Relaxed structures: PbZr0.5Sn0.5O3/LaSc0.5In0.5O3 on KTaO3(001)

Each layer is strained to the substrate's lattice, and an alloy is one ordered cell. In a superlattice, the layers' middles were held while the interfaces relaxed.

Bulk LaSc0.5In0.5O3, strained in its (001) plane, started from a⁻a⁻c⁺ tilts (LaSc0.5In0.5O3), relaxed in r2SCAN:
{"group": "P2_1/c", "cell": {"a": 5.643, "b": 5.643, "c": 10.091, "beta": 123.84}, "sites": [["In", "2a", 0, 0, 0], ["La", "4e", 0.2619, 0.0419, 0.7493], ["O", "4e", 0.155, 0.0306, 0.2554], ["O", "4e", 0.2598, 0.6978, 0.0551], ["O", "4e", 0.3602, 0.2044, 0.0575], ["Sc", "2d", 0.5, 0, 0.5]]}

Bulk LaSc0.5In0.5O3, strained in its (001) plane, started from a⁻a⁻c⁻ tilts (LaSc0.5In0.5O3), relaxed in r2SCAN:
{"group": "C2/m", "cell": {"a": 10.113, "b": 5.643, "c": 5.643, "beta": 123.59}, "sites": [["In", "2a", 0, 0, 0], ["La", "4i", 0.2497, 0.5, 0.2685], ["O", "4i", 0.2441, 0.5, 0.8525], ["O", "8j", 0.0657, 0.2529, 0.3192], ["Sc", "2d", 0, 0.5, 0.5]]}

A superlattice of the two layers (6 In, 11 La, 72 O, 13 Pb, 5 Sc, 7 Sn and 6 Zr atoms), relaxed in r2SCAN:
120
Lattice="5.643 0 0 0 5.643 0 -0.1745 -0.1621 50.492" pbc="T T T"
O 3.958 1.213 0.467
O 4.438 3.962 0.46
La 5.576 2.57 2.111
O 2.31 2.953 2.07
La 2.858 5.42 2.108
O 0.503 0.14 2.152
O 4.528 3.964 3.74
O 3.962 1.108 3.752
Sc 5.621 -0.008 4.198
In 2.826 2.819 4.218
O 1.666 4.533 4.635
O 1.096 1.675 4.653
O 5.063 5.467 6.248
La 2.736 0.23 6.284
O 3.371 2.644 6.342
La 0.056 3.054 6.293
O 1.134 1.705 7.92
O 1.686 4.489 7.899
In -0.023 0 8.382
Sc 2.798 2.821 8.382
O 4.463 3.938 8.843
O 3.911 1.154 8.864
O 2.226 2.994 10.432
O 0.538 0.173 10.522
La 5.543 2.585 10.471
La 2.864 5.406 10.483
O 3.944 1.116 12.111
O 4.496 3.975 12.09
Sc -0.035 0 12.572
In 2.787 2.821 12.572
O 1.63 4.527 13.034
O 1.078 1.668 13.055
O 5.036 5.47 14.623
La 2.71 0.237 14.662
O 3.348 2.649 14.713
La 0.031 3.058 14.673
O 1.106 1.703 16.297
O 1.657 4.489 16.28
In -0.056 0.002 16.762
Sc 2.772 2.818 16.764
O 3.875 1.148 17.245
O 4.433 3.939 17.239
O 2.206 2.99 18.802
O 0.489 0.162 18.901
La 5.512 2.593 18.884
La 2.82 5.396 18.862
O 3.899 1.11 20.483
O 4.462 3.962 20.574
Sc -0.057 0.011 20.942
In 2.731 2.783 20.948
O 0.924 1.767 21.303
O 1.579 4.512 21.32
Pb 2.729 0.062 22.968
La -0.018 3.051 22.993
O 3.228 2.847 23.113
O 5.224 5.531 23.093
O 1.567 4.45 24.836
O 1.068 1.741 24.889
Sn 2.776 2.839 25.148
Zr 5.543 0.05 25.157
O 4.453 3.951 25.349
O 3.9 1.19 25.443
Pb -0.043 2.887 27.246
O 2.486 2.931 27.247
Pb 2.71 -0.052 27.336
O 0.2 5.498 27.29
O 4.431 1.634 29.209
O 3.891 4.487 29.314
Sn -0.07 -0.029 29.38
O 1.632 1.054 29.431
Zr 2.729 2.789 29.375
O 1.039 3.928 29.573
Pb 2.785 0.01 31.479
O 5.37 0.101 31.478
O 2.908 2.617 31.505
Pb 5.491 2.726 31.522
O 1.602 4.444 33.443
Zr -0.106 -0.062 33.604
O 1.02 1.658 33.596
Sn 2.715 2.759 33.604
O 4.411 3.86 33.613
O 3.829 1.074 33.766
Pb -0.062 2.803 35.693
O 2.537 2.91 35.703
O 0.055 5.405 35.728
Pb 2.654 5.512 35.737
O 4.406 1.598 37.665
Sn -0.123 -0.087 37.826
O 1.572 1.014 37.835
Zr 2.698 2.734 37.826
O 3.825 4.455 37.818
O 0.99 3.871 37.988
Pb 2.742 -0.043 39.915
O 5.341 0.063 39.924
O 2.859 2.559 39.95
Pb 5.459 2.665 39.959
O 1.567 4.399 41.883
Zr -0.141 -0.109 42.047
O 0.981 1.615 42.024
Sn 2.678 2.712 42.046
O 4.371 3.817 42.058
O 3.791 1.027 42.203
Pb -0.093 2.75 44.132
O 2.488 2.858 44.14
O 0.03 5.391 44.164
Pb 2.614 5.469 44.172
O 4.358 1.56 46.049
O 3.778 4.424 46.201
Sn 5.47 -0.128 46.258
O 1.495 1.021 46.324
Zr 2.671 2.695 46.264
O 0.989 3.871 46.428
Pb 2.691 -0.14 48.317
O 5.175 0.095 48.326
Pb 5.444 2.539 48.382
O 2.926 2.581 48.412
O 0.883 1.658 50.33
O 1.669 4.43 50.295
Sn 2.615 2.654 50.484
In -0.145 5.442 50.466
